Relaxed structures: amorphous SiO2/HfO2 with an oxide layer of 75% Ga and 25% Ac

Each slab has the added oxide between SiO2 below and HfO2 above. Learned potentials melted, quenched and relaxed it. DFT then relaxed only its middle, for up to 12 steps.

A slab (Ac2Ga6Hf24O108Si24), relaxed in r2SCAN:
164
Lattice="10.5 0 0 0 10.5 0 0 0 29" pbc="T T F"
O 4.016 4.548 5.438
O 9.2 5.596 5.51
O 5.059 8.904 5.519
O 6.581 5.103 5.644
O 1.372 5.433 5.557
O 3.246 7.139 5.617
O 7.426 7.683 5.683
O 5.934 2.507 5.802
O 7.062 10.428 5.756
O 8.515 2.015 5.905
O 2.529 9.743 5.896
Si 2.9 5.617 6.025
O 0.161 3.307 6.078
Si 5.436 4.038 6.109
Si 7.759 6.128 6.092
O 0.315 0.647 6.208
Si 0.003 4.905 6.231
Si 3.629 8.592 6.189
Si 6.535 8.962 6.185
Si 7.073 1.446 6.335
Si 9.963 1.967 6.608
Si 1.467 10.311 6.981
O 5.168 4.098 7.725
O 2.956 5.472 7.651
O 7.894 6.068 7.703
O 0.84 8.974 7.699
O 10.377 5.223 7.83
O 3.792 8.636 7.825
O 6.391 8.9 7.824
O 7.075 1.338 7.954
O 2.117 0.875 8.055
O 9.82 1.981 8.228
O 5.305 6.587 8.184
Si 4.356 5.309 8.449
O 4.625 1.343 8.533
Si 5.158 8.145 8.566
Si 9.157 5.873 8.683
Si 10.398 8.781 9.041
O 9.288 10.012 9.08
Si 3.2 1.04 9.216
Si 6.077 1.626 9.213
O 9.668 7.339 9.176
Si 9.52 1.084 9.505
O 6.421 3.128 9.785
O 8.656 4.772 9.809
O 4.195 5.135 10.037
O 5.3 8.383 10.137
O 3.503 10.238 10.15
O 8.48 1.966 10.349
O 2.708 2.163 10.29
O 0.844 8.979 10.358
O 6.054 0.579 10.499
Si 7.873 3.48 10.463
O 0.226 0.995 10.569
Si 4.739 10.368 11.22
Si 0.614 10.187 11.415
Si 4.669 5.138 11.591
O 6.109 6.09 11.819
Ga 6.029 7.968 11.791
Si 2.706 1.778 11.876
O 7.787 3.722 12.061
O 7.696 8.613 12.082
O 1.905 0.291 12.204
O 4.206 1.163 12.201
O 4.953 3.744 12.238
O 3.546 6.025 12.383
O 4.958 9.328 12.434
O 10.11 9.634 12.543
O 2.063 2.89 12.789
Ga 7.412 5.243 13.009
Si 8.576 9.43 13.121
O 8.118 0.369 13.725
Ac 6.151 2.206 13.666
O 8.811 6.169 13.666
Si 3.562 6.465 13.937
O 4.974 7.177 14.292
O 2.187 7.25 14.314
O 6.511 4.547 14.458
O 8.795 8.644 14.549
O 0.379 1.281 14.63
Ga 1.657 2.638 14.557
Ac 2.254 9.778 14.554
O 3.329 1.9 15.049
Si 8.857 7.058 15.015
O 3.494 5.289 15.103
Hf 9.359 0.491 15.558
O 0.807 3.892 15.563
Hf 5.759 5.932 15.755
O 7.501 1.949 15.861
Hf 1.573 5.757 15.861
O 7.528 6.845 15.924
O 10.213 6.836 15.927
O 0.326 9.574 15.911
O 3.78 10.042 16.333
Ga 3.765 1.385 16.762
O 9.705 1.488 17.277
O 5.887 4.539 17.3
O 4.992 6.932 17.347
O 2.094 7.189 17.26
Hf 7.141 2.945 17.516
O 8.847 9.459 17.547
O 1.821 4.711 17.608
Hf 0.298 8.475 17.617
O 2.204 1.859 17.747
O 9.002 4.068 17.71
O 5.223 1.78 17.813
Hf 0.429 3.166 17.896
Hf 3.891 8.629 17.91
O 5.768 9.442 17.926
O 1.976 9.465 18.012
Ga 7.338 8.593 18.239
O 7.398 6.893 18.831
O 10.483 6.896 18.857
O 7.389 1.671 19.039
Hf 5.424 5.717 19.043
Hf 9.087 0.561 19.106
Hf 8.944 5.541 19.142
Hf 2.099 5.96 19.146
Hf 1.869 0.521 19.214
Ga 5.739 0.476 19.161
O 3.692 7.236 19.444
O 0.251 1.822 19.468
O 0.161 9.721 19.543
O 3.856 10.198 19.494
O 0.297 4.471 19.596
O 7.151 4.504 19.607
O 3.76 4.663 19.557
O 7.432 9.769 19.71
O 2.024 5.72 21.244
O 5.526 5.722 21.243
O 9.025 5.72 21.242
O 2.023 0.473 21.255
O 5.526 0.472 21.253
O 9.023 0.472 21.258
O 2.025 3.192 21.442
O 5.522 3.193 21.443
O 9.023 3.193 21.444
O 2.024 8.446 21.447
O 5.523 8.445 21.447
O 9.024 8.445 21.448
Hf 0.274 4.307 21.724
Hf 3.773 4.306 21.727
Hf 7.272 4.307 21.725
Hf 0.274 9.56 21.74
Hf 3.775 9.558 21.737
Hf 7.274 9.559 21.738
Hf 2.024 1.723 22.837
Hf 5.523 1.721 22.836
Hf 9.022 1.725 22.839
Hf 2.023 6.968 22.829
Hf 5.523 6.968 22.829
Hf 9.023 6.967 22.83
O 0.275 0.426 23.215
O 3.778 0.424 23.211
O 7.272 0.426 23.214
O 0.273 5.672 23.2
O 3.775 5.672 23.2
O 7.276 5.673 23.2
O 0.274 2.868 23.254
O 3.772 2.866 23.258
O 7.271 2.868 23.255
O 0.274 8.113 23.259
O 3.772 8.112 23.259
O 7.271 8.113 23.258

A slab (Ac2Ga6Hf24O108Si24), relaxed in r2SCAN:
164
Lattice="10.5 0 0 0 10.5 0 0 0 29" pbc="T T F"
O 6.726 3.791 5.318
O 4.233 2.712 5.388
O 1.91 1.123 5.778
O 9.252 4.657 5.815
Si 5.255 3.833 6.004
O 4.84 5.424 5.982
O 0.233 6.815 6.132
O 0.331 9.541 6.154
Si 3.357 1.663 6.305
Si 7.985 3.82 6.346
O 4.16 0.255 6.532
O 8.543 8.26 6.607
O 8.288 2.269 6.665
Si 10.364 5.351 6.77
Si 10.164 8.204 6.767
Si 1.011 0.326 6.879
O 1.026 4.237 6.913
O 6.202 9.382 7.006
O 4.175 7.852 7.138
Si 4.406 6.244 7.348
Si 4.647 9.438 7.385
O 10.489 1.35 7.585
O 2.946 2.609 7.586
O 5.408 3.419 7.6
O 7.623 4.59 7.737
O 3.037 5.492 7.739
Si 7.622 9.087 7.66
Si 8.918 1.454 7.903
Si 2.288 4.052 7.914
O 8.337 10.475 7.997
O 1.908 10.267 8.104
O 9.9 5.67 8.302
O 10.433 8.205 8.381
Si 6.268 4.406 8.59
O 5.475 5.844 8.557
O 4.267 9.809 8.927
O 7.386 8.302 9.045
O 8.599 2.178 9.301
Si 10.288 6.881 9.308
O 1.694 3.974 9.444
Si 2.774 10.154 9.478
O 6.88 4.032 10.06
O 1.168 6.683 10.101
O 2.984 1.005 10.286
Si 8.339 3.287 10.407
O 9.144 7.077 10.457
Si 7.891 8.087 10.533
O 2.092 9.069 10.461
O 9.739 4.088 10.566
Si 0.841 3.78 10.812
Si 1.909 7.632 11.197
O 8.37 9.49 11.271
O 1.127 2.31 11.445
O 6.668 7.471 11.395
Si 2.717 1.848 11.641
O 3.631 3.157 11.674
O 3.346 7.089 11.686
O 8.054 2.556 11.788
O 1.218 4.799 12.037
O 1.058 7.691 12.607
O 5.175 9.455 12.568
Si 6.016 8.112 12.742
Si 8.448 9.758 12.856
O 2.974 0.987 12.987
Ac 4.81 4.342 13.227
Si 7.805 2.317 13.348
O 7.97 0.674 13.493
Ga 3.341 7.339 13.508
O 7.405 8.626 13.538
Si 1.306 4.838 13.635
O 5.252 6.929 13.557
O 9.786 9.425 13.649
O 6.364 2.728 13.805
Ga 4.178 10.418 13.786
O 2.553 5.762 14.105
O 8.97 3.135 14.172
O 10.313 5.493 14.182
Hf 10.433 7.679 14.315
O 1.455 3.422 14.371
O 3.203 8.918 14.416
Si 9.163 4.506 15.034
O 7.831 5.38 15.084
O 5.096 0.411 15.339
O 5.004 4.728 15.703
O 1.167 7.941 15.788
Ac 7.442 9.716 15.849
Ga 6.316 6.012 15.893
O 9.156 7.806 15.915
O 2.406 0.704 15.956
Hf 1.139 2.307 15.997
Ga 2.31 9.351 16.01
O 5.931 7.818 16.096
O 10.1 0.988 16.196
O 9.956 4.092 16.383
O 3.005 2.848 17.021
Hf 4.25 0.996 17.093
Ga 4.26 4.31 17.37
O 3.544 9.299 17.404
Hf 10.33 7.772 17.608
O 5.507 2.583 17.722
O 0.967 6.019 17.745
O 3.707 6.211 17.675
O 0.973 9.574 17.746
O 6.269 5.992 17.772
O 5.969 9.886 17.821
O 0.627 2.492 17.993
Hf 4.969 7.793 17.959
Hf 10.107 0.633 18.146
O 8.889 9.298 18.217
Ga 10.099 4.675 18.25
O 9.123 6.439 18.556
O 8.279 1.158 18.771
O 8.411 4.033 18.865
O 3.256 0.903 18.972
Hf 6.896 2.651 19.214
O 3.358 4.254 19.177
Hf 2.328 6.12 19.241
Hf 2.172 2.645 19.289
Hf 7.405 5.857 19.339
Hf 2.313 9.523 19.321
Hf 7.241 9.849 19.339
O 3.524 7.899 19.556
O 6.382 7.876 19.617
O 0.924 7.876 19.689
O 0.823 0.736 19.826
O 0.813 4.39 19.765
O 6.055 0.896 19.907
O 6.08 4.37 19.885
O 2.044 2.615 21.438
O 7.294 2.617 21.437
O 2.042 6.105 21.439
O 7.293 6.108 21.439
O 2.04 9.606 21.436
O 7.29 9.611 21.434
O 4.767 2.608 21.638
O 10.015 2.609 21.632
O 4.764 6.106 21.639
O 10.014 6.108 21.635
O 4.762 9.604 21.632
O 10.013 9.609 21.626
Hf 0.628 0.859 21.918
Hf 5.876 0.856 21.919
Hf 0.631 4.358 21.922
Hf 5.881 4.357 21.926
Hf 0.627 7.858 21.919
Hf 5.876 7.855 21.922
Hf 3.292 2.605 23.025
Hf 8.542 2.607 23.022
Hf 3.291 6.103 23.027
Hf 8.542 6.108 23.024
Hf 3.289 9.602 23.023
Hf 8.541 9.608 23.018
O 4.434 0.85 23.445
O 1.994 0.859 23.392
O 7.245 0.861 23.391
O 9.686 0.856 23.443
O 1.997 4.358 23.4
O 7.248 4.361 23.401
O 9.69 4.356 23.445
O 1.994 7.855 23.395
O 4.435 7.855 23.45
O 7.246 7.862 23.393
O 9.687 7.861 23.444
O 4.44 4.353 23.451

A slab (Ac2Ga6Hf24O108Si24), relaxed in r2SCAN:
164
Lattice="10.5 0 0 0 10.5 0 0 0 30" pbc="T T F"
O 2.177 1.953 5.489
O 4.917 3.121 5.751
O 10.025 1.533 5.907
O 7.594 2.522 6.003
O 1.139 9.95 6.009
O 7.888 10.375 6.136
Si 1.027 1.058 6.267
Si 3.613 2.255 6.262
O 4.228 0.771 6.436
O 7.317 7.693 6.533
Si 8.544 1.323 6.552
Si 6.32 3.353 6.588
O 6.665 4.953 6.595
O 0.892 7.412 6.748
O 9.104 5.886 6.869
O 3.289 8.769 6.887
O 0.946 4.78 7.09
Si 1.653 8.799 7.056
Si 7.343 9.203 7.136
Si 7.544 6.204 7.176
Si 0.102 6.146 7.397
Si 4.272 9.977 7.405
O 5.803 9.532 7.528
O 3.107 3.1 7.562
O 1.308 1.248 7.873
O 6.145 2.661 8.066
Si 2.081 4.221 8.097
O 8.712 1.345 8.196
O 8.376 9.32 8.416
O 3.034 5.487 8.453
O 1.35 9.315 8.598
O 3.615 0.023 8.79
O 7.179 6.339 8.754
Si 2.012 0.276 8.984
O 10.498 6.438 8.977
Si 8.544 0.18 9.32
O 5.155 4.415 9.488
Si 5.939 3.039 9.598
O 1.489 3.862 9.639
Si 3.989 5.472 9.758
O 4.79 6.873 9.901
Si 6.389 6.742 10.109
O 9.888 10.229 10.137
O 7.488 0.533 10.44
O 1.562 0.966 10.389
O 5.109 1.936 10.422
O 7.34 3.234 10.36
Si 10.099 6.266 10.528
O 9.229 4.913 10.582
O 6.882 8.137 10.759
O 3.281 4.995 11.13
Si 1.712 4.53 11.17
O 6.765 5.624 11.25
Si 0.317 0.373 11.297
Si 7.901 4.41 11.316
O 0.968 5.978 11.299
O 9.308 7.437 11.329
Si 8.011 0.577 11.991
Si 5.127 1.527 11.972
Si 7.96 8.069 11.978
O 3.995 0.35 12.091
O 9.579 1.175 12.112
O 1.279 9.943 12.269
O 1.296 3.695 12.505
O 8.212 9.568 12.53
O 6.621 1.168 12.626
O 8.018 4.021 12.841
Si 2.825 9.985 12.837
O 4.61 2.725 12.933
O 3.534 8.55 13.073
O 7.337 7.321 13.281
Ac 6.245 4.867 14.164
O 2.69 0.232 14.283
Ga 0.912 4.222 14.273
O 4.387 6.408 14.452
Si 3.954 7.912 14.516
Hf 3.713 2.037 14.627
O 1.035 5.93 14.792
Ga 7.139 8.161 14.894
O 2.439 3.405 15.103
O 5.277 8.799 15.263
O 5.323 2.668 15.543
O 2.677 8.277 15.491
O 8.472 9.18 15.499
O 10.453 3.203 15.678
O 7.096 6.64 15.881
Ga 2.316 10.012 16.239
Ga 1.785 6.582 16.289
O 3.052 1.237 16.438
O 7.322 4.198 16.393
Ga 9.002 3.299 16.89
Hf 1.8 2.756 16.997
Hf 9.692 9.007 16.978
O 0.692 10.461 17.049
Ga 5.128 9.072 17.149
O 0.696 7.71 17.276
Hf 5.922 3.003 17.397
O 1.551 4.784 17.465
O 7.722 2.072 17.64
O 3.211 6.603 17.559
Hf 7.332 6.024 17.714
O 3.419 9.567 17.734
O 3.776 3.19 17.779
O 5.767 0.147 17.954
O 9.014 4.83 18.106
O 8.683 7.606 18.144
O 5.867 7.687 18.109
O 0.118 2.668 18.181
O 5.713 4.846 18.302
O 8.96 10.283 18.368
Hf 3.662 5.036 18.628
Hf 0.289 4.662 19.043
O 2.137 1.283 19.121
Hf 4.049 0.7 19.193
Hf 0.146 0.793 19.256
Hf 7.401 0.771 19.262
O 5.654 2.094 19.478
Ac 2.171 8.078 19.455
O 2.167 4.257 19.792
O 9.033 1.838 19.89
O 0.134 9.306 19.983
O 0.135 6.396 20.137
Hf 5.733 8.008 20.092
Hf 8.998 8.093 20.054
O 4.298 9.423 20.114
O 4.073 6.42 20.183
O 7.362 6.558 20.188
O 7.327 9.288 20.191
O 0.196 3.851 21.037
O 7.366 3.861 21.144
O 3.97 3.837 21.223
O 0.522 1.335 21.327
O 3.823 1.347 21.278
O 7.219 1.283 21.382
Hf 2.157 2.914 21.487
Hf 5.648 2.844 21.589
Hf 9.023 2.841 21.65
O 2.097 7.297 21.975
O 5.599 7.296 21.969
O 9.111 7.292 21.974
Hf 0.369 5.759 22.173
Hf 3.869 5.762 22.172
Hf 7.374 5.76 22.171
O 5.607 9.868 22.64
O 2.118 4.773 22.67
O 5.619 4.776 22.669
O 9.118 4.769 22.679
O 2.102 9.867 22.651
O 9.102 9.863 22.654
Hf 0.348 0.465 23.199
Hf 3.849 0.468 23.189
Hf 7.35 0.467 23.2
O 2.108 1.803 23.354
O 5.606 1.803 23.356
O 9.109 1.799 23.372
Hf 2.105 8.199 23.78
Hf 5.606 8.204 23.775
Hf 9.108 8.195 23.782
O 0.359 6.945 23.918
O 3.858 6.949 23.912
O 7.359 6.95 23.909
O 0.354 9.385 24.5
O 3.861 9.39 24.492
O 7.348 9.388 24.5

A slab (Ac2Ga6Hf24O108Si24), relaxed in r2SCAN:
164
Lattice="10.5 0 0 0 10.5 0 0 0 29" pbc="T T F"
O 7.251 0.693 5.423
O 4.544 0.043 5.507
O 0.292 7.362 5.454
O 9.718 9.804 5.539
O 3.735 7.748 5.648
O 1.915 9.595 5.579
O 5.562 2.706 5.897
O 0.119 4.393 5.872
Si 0.486 8.895 6.024
Si 3.477 9.357 6.029
Si 5.759 1.071 6.06
Si 8.717 0.44 6.155
O 9.642 1.796 6.154
O 4.323 5.068 6.154
Si 0.344 5.976 6.351
Si 3.5 6.407 6.61
Si 5.507 4.121 6.769
O 1.92 6.02 6.828
Si 10.071 3.192 6.866
O 6.832 5.11 6.901
O 9.479 6.137 7.28
O 8.721 3.647 7.631
O 8.28 10.356 7.627
O 5.866 0.78 7.657
O 0.529 8.757 7.658
O 3.595 9.379 7.658
Si 8.234 5.179 7.768
O 4.152 6.838 8.037
O 6.113 8.684 8.043
O 0.654 3.058 8.082
O 5.189 3.599 8.277
Si 6.819 10.139 8.31
Si 4.563 8.34 8.461
O 0.574 0.648 8.654
Si 0.458 9.596 9.03
O 7.863 5.439 9.297
Si 0.59 2.103 9.376
Si 5.565 2.988 9.698
O 7.107 2.544 9.815
O 4.517 1.766 9.94
O 1.663 9.018 9.95
O 9.634 9.315 9.889
O 7.128 10.172 9.896
O 4.28 8.611 10.067
O 9.743 2.354 10.213
O 1.902 2.283 10.322
O 7.521 7.648 10.262
Si 8.193 9.082 10.546
Si 8.047 6.111 10.779
Si 8.32 2.718 10.904
O 5.223 4.064 10.88
Si 2.92 9.121 10.92
Si 3.271 1.693 10.954
O 9.609 6.473 11.186
O 3.079 0.169 11.383
O 8.287 4.247 11.475
O 6.912 6.112 12.035
O 8.138 9.236 12.136
O 8.081 1.869 12.22
O 3.732 2.471 12.34
O 3.025 8.333 12.298
Si 4.59 3.898 12.356
Ac 5.591 8.113 12.536
O 3.584 5.096 12.679
O 1.018 5.285 12.74
Si 10.304 6.383 12.663
Ga 7.768 0.309 13.028
O 5.952 10.453 13.115
Ga 7.501 4.698 13.154
O 0.401 7.782 13.201
O 5.722 3.868 13.52
O 9.096 5.744 13.555
Si 2.311 5.213 13.722
Hf 1.934 8.387 14.332
O 8.72 0.21 14.552
O 2.588 6.545 14.559
Ac 4.506 0.885 14.691
O 2.326 3.922 14.738
O 2.014 0.081 14.808
O 4.088 8.777 14.757
O 7.554 4.592 15.072
O 5.608 6.613 15.119
Ga 8.89 5.797 15.44
O 9.062 7.638 15.463
O 6.404 9.093 15.659
O 0.132 5.385 15.833
Si 5.161 8.041 15.752
O 0.32 2.01 15.878
Hf 5.699 4.599 15.889
Hf 8.321 9.384 15.883
O 5.703 2.543 16.029
Ga 0.992 3.825 16.011
Si 1.569 0.939 16.085
O 1.144 8.327 16.136
O 2.869 1.785 16.607
O 4.369 5.363 17.312
Hf 10.438 7.259 17.276
O 4.658 8.058 17.291
O 8.247 0.64 17.369
O 8.716 5.977 17.43
O 1.01 0.235 17.467
O 5.051 0.471 17.596
O 6.62 4.215 17.661
O 9.052 8.822 17.688
Hf 6.642 2.014 17.794
O 1.689 6.165 17.769
Hf 9.956 1.717 17.908
O 0.583 3.455 17.905
Ga 3.349 6.927 18.024
Ga 3.628 1.833 18.341
O 8.478 2.88 18.619
O 5.247 2.624 19.039
O 2.998 3.442 19.026
Hf 8.295 4.889 18.989
Hf 4.929 4.585 19.136
O 0.372 8.147 19.1
O 3.142 8.549 19.087
Hf 4.955 9.585 19.064
Hf 1.503 4.756 19.194
O 6.636 8.576 19.196
Hf 1.466 9.672 19.234
Hf 8.204 9.72 19.238
O 3.184 0.553 19.616
O 6.76 0.62 19.605
O 10.143 0.565 19.594
O 10.14 5.52 19.674
O 6.604 5.676 19.726
O 3.324 5.881 19.691
O 1.431 4.604 21.316
O 4.931 4.602 21.314
O 8.428 4.604 21.317
O 1.432 9.854 21.313
O 4.929 9.851 21.314
O 8.428 9.854 21.311
O 1.431 1.881 21.508
O 4.93 1.878 21.509
O 8.429 1.88 21.508
O 1.429 7.129 21.507
O 4.93 7.126 21.508
O 8.429 7.128 21.508
Hf 3.179 0.763 21.799
Hf 6.679 0.763 21.799
Hf 10.18 0.766 21.795
Hf 3.178 6.013 21.797
Hf 6.678 6.013 21.799
Hf 10.179 6.014 21.799
Hf 1.431 3.349 22.899
Hf 4.931 3.348 22.897
Hf 8.43 3.349 22.899
Hf 1.431 8.599 22.895
Hf 4.93 8.597 22.898
Hf 8.43 8.599 22.895
O 3.18 2.199 23.326
O 6.68 2.199 23.325
O 10.18 2.201 23.323
O 3.18 4.64 23.27
O 6.677 4.64 23.271
O 10.179 4.642 23.272
O 3.179 7.449 23.322
O 6.68 7.449 23.324
O 10.18 7.452 23.323
O 3.179 9.89 23.271
O 6.68 9.89 23.27
O 10.179 9.892 23.265

A slab (Ac2Ga6Hf24O108Si24), relaxed in r2SCAN:
164
Lattice="10.5 0 0 0 10.5 0 0 0 29" pbc="T T F"
O 6.674 5.241 5.381
O 9.338 4.465 5.522
O 5.724 2.921 5.626
O 8.583 6.984 5.611
O 5.652 0.36 5.755
O 3.814 4.537 5.836
O 7.84 9.416 5.849
O 0.932 2.723 5.898
O 0.122 8.522 5.853
Si 8.158 5.497 6.011
O 5.369 8.294 6.001
O 1.144 0.239 6.096
Si 5.435 4.437 6.08
O 3.397 1.702 6.189
O 3.029 6.829 6.218
Si 9.041 8.372 6.267
Si 5.002 1.686 6.371
Si 6.322 9.556 6.415
Si 0.051 3.935 6.476
Si 1.845 1.586 6.598
O 1.177 5.092 6.698
O 2.973 9.179 6.743
Si 1.333 9.261 6.7
Si 2.759 5.348 6.799
Si 4.019 7.942 6.833
O 5.596 4.886 7.642
O 8.157 5.403 7.638
O 5.412 1.902 7.917
O 9.838 3.473 7.87
O 8.956 8.503 7.889
O 6.14 9.698 8.033
O 1.737 1.59 8.218
O 4.577 7.365 8.27
O 0.969 8.95 8.256
O 3.217 5.222 8.382
Si 8.679 4.283 8.689
Si 4.744 5.787 8.695
Si 9.995 9.21 8.901
O 9.903 0.354 8.951
O 7.448 3.324 9.147
Si 6.247 2.231 9.278
Si 0.697 1.261 9.471
Si 6.456 9.762 9.677
O 6.793 0.839 9.884
O 9.179 5.227 9.876
O 5.439 5.657 10.086
O 0.081 2.566 10.263
O 5.282 2.875 10.425
O 10.188 8.603 10.403
O 7.773 8.982 10.364
O 5.115 9.31 10.466
O 1.488 0.42 10.594
Si 8.897 5.457 11.427
Ga 1.194 9.379 11.438
Si 5.754 5.884 11.625
Si 8.831 8.487 11.613
O 2.771 8.556 11.669
Si 10.112 2.754 11.818
O 7.314 5.523 11.827
O 9.469 6.888 11.909
Si 4.385 8.772 11.851
Si 4.988 2.977 11.996
O 5.108 7.255 12.098
O 8.871 1.818 12.17
O 9.655 4.279 12.18
O 3.459 2.579 12.252
O 4.95 4.655 12.413
O 9.981 9.458 12.565
O 0.878 2.533 12.779
O 7.752 8.235 12.851
O 5.961 2.206 13.002
O 4.794 9.633 13.125
Si 2.323 2.778 13.384
Ga 7.702 1.778 13.54
O 2.459 4.353 13.943
Ga 8.615 6.965 13.991
O 8.03 0.058 14.172
Ga 4.156 5.24 14.181
Si 9.542 9.94 14.168
O 2.598 1.79 14.601
O 4.008 6.991 14.581
O 9.832 5.819 14.704
O 0.21 0.327 14.751
O 7.094 6.506 14.9
Ac 5.972 8.699 14.906
O 9.386 8.509 14.975
O 7.583 2.616 15.155
O 5.421 4.49 15.201
Hf 0.93 4.962 15.523
O 1.424 7.058 15.577
Ac 4.938 2.119 15.739
O 0.176 3.118 15.876
Hf 1.318 1.271 16.244
Ga 3.173 6.861 16.222
Ga 8.882 2.686 16.39
O 2.515 10.13 16.391
O 2.797 5.057 16.574
Hf 6.633 5.488 16.626
Hf 10.238 7.463 16.583
O 5.311 6.966 16.945
O 2.903 2.386 17.036
O 5.437 0.134 17.079
O 9.543 1.12 17.121
O 8.269 7.188 17.21
O 0.066 5.564 17.296
O 8.219 4.048 17.54
O 5.346 3.979 17.604
O 3.086 7.651 17.853
O 0.381 8.721 17.919
Hf 2.239 9.464 18.146
Hf 3.122 3.915 18.305
O 1.268 0.729 18.461
O 1.3 3.78 18.849
Hf 9.947 4.298 18.891
Hf 4.801 7.308 18.941
Hf 5.613 0.178 19.015
Hf 9.883 0.584 18.999
O 6.527 5.992 18.993
O 6.355 8.783 19.033
O 6.764 1.809 19.115
Hf 7.997 7.554 19.11
Hf 6.095 3.624 19.368
O 4.247 2.565 19.521
O 3.869 5.62 19.533
O 3.875 9.454 19.494
O 9.333 2.415 19.58
O 8.9 9.378 19.577
O 9.132 5.938 19.654
O 5.188 0.567 21.216
O 10.439 0.575 21.221
O 5.182 4.07 21.211
O 10.433 4.084 21.217
O 5.189 7.565 21.219
O 10.441 7.589 21.228
O 2.658 0.573 21.413
O 7.908 0.574 21.416
O 2.652 4.073 21.404
O 7.905 4.079 21.411
O 2.659 7.576 21.416
O 7.911 7.578 21.423
Hf 3.769 2.324 21.693
Hf 9.018 2.328 21.697
Hf 3.772 5.822 21.694
Hf 9.023 5.828 21.707
Hf 3.774 9.323 21.699
Hf 9.027 9.328 21.711
Hf 1.185 0.577 22.805
Hf 6.434 0.571 22.804
Hf 1.185 4.076 22.801
Hf 6.43 4.072 22.799
Hf 1.19 7.578 22.811
Hf 6.436 7.571 22.807
O 2.328 2.327 23.223
O 5.133 2.323 23.17
O 7.575 2.324 23.222
O 10.384 2.335 23.171
O 2.334 5.822 23.222
O 5.137 5.816 23.173
O 7.58 5.821 23.232
O 10.392 5.832 23.181
O 2.334 9.328 23.228
O 5.139 9.32 23.177
O 7.58 9.325 23.234
O 10.39 9.336 23.192

A slab (Ac2Ga6Hf24O108Si24), relaxed in r2SCAN:
164
Lattice="10.5 0 0 0 10.5 0 0 0 29" pbc="T T F"
O 9.456 5.36 5.345
O 4.896 7.964 5.341
O 6.75 5.894 5.367
O 4.37 0.25 5.642
O 0.571 7.324 5.642
O 1.628 4.806 5.728
O 2.514 9.02 5.743
O 4.18 5.397 5.799
Si 5.356 6.507 5.96
O 6.089 2.103 6.108
O 3.513 2.834 6.086
Si 0.357 5.767 6.081
Si 4.083 9.208 6.066
O 0.042 10.028 6.096
Si 8.049 5.33 6.172
Si 1.043 8.726 6.302
Si 3.06 4.377 6.4
Si 4.574 1.642 6.46
O 7.927 3.803 6.68
O 8.487 1.21 6.877
Si 7.349 2.369 7.089
Si 9.803 0.37 7.299
O 8.207 6.273 7.492
O 5.62 6.753 7.543
O 4.476 9.098 7.646
O 0.142 5.611 7.701
O 1.114 8.47 7.894
O 0.369 1.413 8.004
O 2.906 4.525 8.023
O 4.504 1.344 8.064
O 9.441 9.755 8.428
Si 4.758 7.742 8.48
O 6.78 2.412 8.625
Si 9.351 6.058 8.606
O 3.315 7.041 8.647
Si 0.017 8.71 9.052
Si 3.278 5.532 9.19
Si 5.481 1.681 9.322
O 9.692 7.394 9.454
Si 0.742 1.746 9.565
O 8.952 4.875 9.593
O 4.775 5.155 9.641
O 2.151 0.961 9.79
O 0.816 3.336 9.798
O 5.567 8.143 9.832
O 5.797 0.296 10.135
O 0.909 9.161 10.318
O 4.884 2.694 10.45
O 2.233 5.441 10.403
O 3.562 9.43 10.674
Si 5.175 9.431 10.748
Si 2.149 10.13 10.718
O 10.291 1.189 10.826
Si 5.194 4.233 10.9
Si 1.257 4.326 11.001
O 6.766 4.435 11.232
Ga 8.568 4.743 11.321
O 0.065 5.141 11.766
O 1.989 3.4 12.114
O 1.78 0.104 12.232
O 4.599 4.931 12.228
Si 0.229 0.643 12.317
O 5.57 9.19 12.299
O 8.198 6.169 12.603
Ga 6.255 5.617 12.822
O 9.839 9.882 12.829
O 8.774 3.675 12.935
O 0.317 1.833 13.414
Si 1.43 3.015 13.578
Hf 9.898 5.756 13.62
Si 5.135 8.558 13.741
O 5.724 7.049 13.91
O 0.434 7.581 13.99
O 3.507 8.536 13.953
O 6.456 4.356 14.21
Si 10.008 9.018 14.212
Si 7.952 3.759 14.321
O 0.782 4.318 14.333
O 2.587 2.61 14.639
Ga 2.326 7.349 14.78
O 8.604 8.496 14.764
O 5.73 9.466 14.969
O 8.812 4.991 15.157
O 0.213 10.067 15.242
O 8.055 2.639 15.45
O 2.967 5.742 15.357
Ac 2.931 0.151 15.903
Ga 7.267 9.042 15.906
Hf 2.209 3.948 16.208
Ac 5.498 5.736 16.154
O 1.977 8.263 16.284
Ga 9.829 0.248 16.689
Hf 9.014 3.711 16.934
O 6.964 7.612 17.018
O 1.927 2.15 17.113
O 0.454 4.747 17.134
O 8.07 10.288 17.09
O 9.953 1.988 17.164
O 3.986 3.954 17.271
O 7.532 4.987 17.639
O 4.481 1.098 17.661
O 3.883 9.201 17.666
O 4.051 6.381 18.047
O 0.671 10.384 17.969
Hf 2.59 7.733 18.122
Ga 5.541 2.361 18.336
O 7.427 2.404 18.338
O 0.523 7.475 18.57
Hf 0.846 2.086 18.79
Hf 7.36 7.608 18.971
O 9.569 3.765 19.099
Hf 7.659 0.268 19.179
O 1.886 3.862 19.2
Hf 3.733 4.808 19.241
Hf 0.388 5.454 19.163
O 6.204 9.225 19.223
Hf 4.11 10.316 19.279
O 8.831 8.98 19.391
O 5.507 3.792 19.491
Hf 7.522 4.363 19.507
Hf 0.346 9.296 19.57
O 2.409 8.998 19.701
O 9.506 0.992 19.802
O 2.377 1.132 19.783
O 5.8 1.094 19.849
O 2.285 6.238 19.818
O 9 6.206 19.767
O 6.166 6.252 19.806
O 0.559 5.079 21.438
O 4.066 5.079 21.44
O 7.56 5.076 21.442
O 0.559 10.328 21.438
O 4.069 10.328 21.439
O 7.56 10.327 21.442
O 0.558 2.352 21.63
O 4.061 2.353 21.632
O 7.558 2.352 21.638
O 0.561 7.603 21.63
O 4.063 7.603 21.634
O 7.561 7.602 21.636
Hf 2.311 1.239 21.922
Hf 5.81 1.236 21.927
Hf 9.308 1.237 21.924
Hf 2.311 6.489 21.922
Hf 5.812 6.486 21.925
Hf 9.31 6.488 21.923
Hf 0.56 3.823 23.02
Hf 4.061 3.823 23.022
Hf 7.559 3.822 23.025
Hf 0.562 9.073 23.02
Hf 4.064 9.073 23.022
Hf 7.562 9.072 23.025
O 2.308 2.675 23.446
O 9.311 2.675 23.449
O 2.309 5.115 23.392
O 5.81 5.113 23.399
O 9.309 5.115 23.396
O 2.311 7.925 23.447
O 9.314 7.924 23.448
O 2.312 10.365 23.39
O 5.811 10.363 23.401
O 9.311 10.365 23.397
O 5.807 2.672 23.452
O 5.812 7.922 23.451
